Relaxed surfaces of SrGa2Te4 (Cccm)

Miller indices refer to the conventional cell with roughly a = 6.7 Å, b = 11.6 Å, c = 11.6 Å. A slab's termination, or an adsorbate's site, needn't be the most stable one. Unless it was free, the lattice is the bulk crystal's, which may come from another functional.

A (011) slab (12 Ga, 6 Sr and 24 Te atoms), relaxed in r2SCAN+rVV10:
42
Lattice="6.7271 0 0 0 16.5251 0 0 0 26.5362" pbc="T T F"
Te 1.95 4.704 7.602
Te 5.372 7.624 7.588
Te 1.413 12.966 7.602
Te 4.719 15.886 7.588
Ga 0.216 6.074 9.031
Ga 3.578 6.275 8.95
Ga 3.147 14.336 9.031
Ga 6.513 14.537 8.95
Sr 3.365 2.049 9.311
Sr 6.726 10.312 9.311
Te 5.146 4.755 10.479
Te 1.84 7.62 10.455
Te 4.945 13.017 10.479
Te 1.524 15.882 10.455
Te 5.022 0.595 11.857
Te 1.78 3.531 11.876
Te 5.069 8.858 11.857
Te 1.583 11.794 11.876
Ga 6.724 2.119 13.181
Ga 3.367 10.381 13.181
Sr 3.461 6.188 13.268
Sr 6.63 14.45 13.268
Ga 3.367 1.995 13.356
Ga 6.724 10.257 13.356
Te 1.583 0.582 14.66
Te 5.069 3.518 14.679
Te 1.78 8.844 14.66
Te 5.022 11.78 14.679
Te 1.84 4.756 16.081
Te 5.146 7.621 16.057
Te 1.524 13.018 16.081
Te 4.945 15.884 16.057
Sr 6.726 2.064 17.225
Sr 3.365 10.327 17.225
Ga 0.216 6.302 17.505
Ga 3.147 14.565 17.505
Ga 3.578 6.101 17.586
Ga 6.513 14.364 17.586
Te 5.372 4.752 18.948
Te 1.95 7.672 18.934
Te 4.719 13.015 18.948
Te 1.413 15.935 18.934

A (023) slab (16 Ga, 8 Sr and 32 Te atoms), relaxed in r2SCAN+rVV10 with the first 27 atoms held:
56
Lattice="6.7271 0 0 -3.3636 21.0478 0 0 0 30.1367" pbc="T T F"
Te 1.765 8.842 12.14
Te 1.682 4.547 12.565
Ga -0.008 18.705 12.583
Te -1.682 11.657 12.706
Ga 3.372 18.546 12.689
Te 4.962 7.361 13.131
Sr 0 1.629 13.447
Te 1.599 16.944 13.762
Ga 0.008 5.759 14.204
Te 1.682 12.649 14.187
Ga 3.355 5.6 14.311
Te -1.682 19.759 14.328
Te -1.599 15.463 14.753
Sr 3.364 9.731 15.068
Te 5.128 3.998 15.384
Ga 3.355 13.861 15.826
Te 1.682 20.75 15.809
Te 1.682 6.813 15.95
Ga 0.008 13.702 15.932
Te 1.599 2.517 16.375
Sr 0 17.833 16.69
Te -1.765 12.1 17.005
Ga 3.372 0.915 17.448
Te 5.045 7.805 17.431
Ga -0.008 0.756 17.554
Te 1.682 14.915 17.571
Te 1.765 10.619 17.997
Te 5.461 1.408 7.549
Te 2.118 4.254 8.037
Sr -3.116 19.906 9.016
Ga 3.722 2.533 9.206
Ga 0.349 2.727 9.217
Te 4.931 9.407 9.281
Te 1.497 12.223 9.847
Sr 3.392 6.509 10.381
Te 1.965 1.02 10.516
Te -1.665 17.477 10.831
Te 5.316 3.705 10.922
Ga 3.314 10.662 10.946
Ga -0.061 10.41 11.002
Te 1.753 20.354 11.518
Sr 0.015 14.435 12.036
Sr -0.011 4.917 18.194
Te -1.581 20.241 18.619
Te -1.61 15.787 18.962
Te 5.075 2.046 19.135
Ga -0.052 9.048 19.146
Ga 3.314 8.808 19.2
Te 1.682 18.576 19.584
Sr 3.422 13.05 19.821
Te 1.504 7.233 20.263
Ga 3.431 16.96 20.704
Te 4.938 10.052 20.839
Ga 0.079 16.847 20.78
Te 1.828 15.157 21.82
Te -1.61 17.917 22.4

A (131) slab (16 Ga, 8 Sr and 32 Te atoms), relaxed in r2SCAN+rVV10:
56
Lattice="11.6536 0 0 -5.8249 12.1845 0 0 0 26.8713" pbc="T T F"
Te 2.975 5.93 7.889
Te -0.065 12.033 8.001
Ga 1.431 7.936 8.134
Te 1.712 1.901 8.208
Te 6.805 8.013 8.324
Sr 5.906 11.254 8.256
Te -1.011 7.808 8.436
Ga 4.172 1.788 8.621
Te 9.793 1.847 8.556
Te 5.787 3.748 9.08
Te 2.912 9.867 9.053
Ga 7.272 1.584 9.277
Ga 4.395 7.643 9.313
Sr 0.097 4.669 9.483
Ga 7.355 7.366 10.811
Sr -0.061 10.197 10.888
Ga 10.094 1.179 11.122
Te 8.731 5.122 11.156
Te 5.731 11.162 11.442
Te 3.958 0.915 11.783
Te 7.605 0.884 11.824
Te 0.984 7.047 11.757
Te 4.915 7.032 11.827
Te -0.045 2.913 12.411
Te -2.918 8.995 12.359
Sr 5.834 3.797 12.517
Ga 1.47 0.776 12.55
Ga -1.516 6.77 12.653
Ga 1.519 6.343 14.219
Ga 4.358 0.153 14.321
Sr 5.824 9.317 14.354
Te 2.922 4.119 14.513
Te 0.049 10.201 14.46
Te 9.877 0.045 15.047
Te 6.742 6.082 15.045
Te 1.871 0.015 15.089
Te -0.98 6.067 15.114
Te 5.926 1.952 15.429
Te 2.926 7.992 15.715
Ga 1.563 11.935 15.75
Sr 0.065 2.917 15.983
Ga 4.302 5.748 16.06
Sr -0.093 8.445 17.389
Ga 7.262 5.471 17.559
Ga 4.385 11.53 17.594
Te 8.746 3.247 17.819
Te 5.871 9.366 17.791
Ga -4.168 11.326 18.25
Te 1.865 11.267 18.315
Te 1.015 5.306 18.435
Te 4.853 5.101 18.547
Sr 5.752 1.86 18.616
Ga -1.427 5.178 18.737
Te -1.708 11.213 18.663
Te 0.069 1.081 18.87
Te -2.971 7.184 18.982
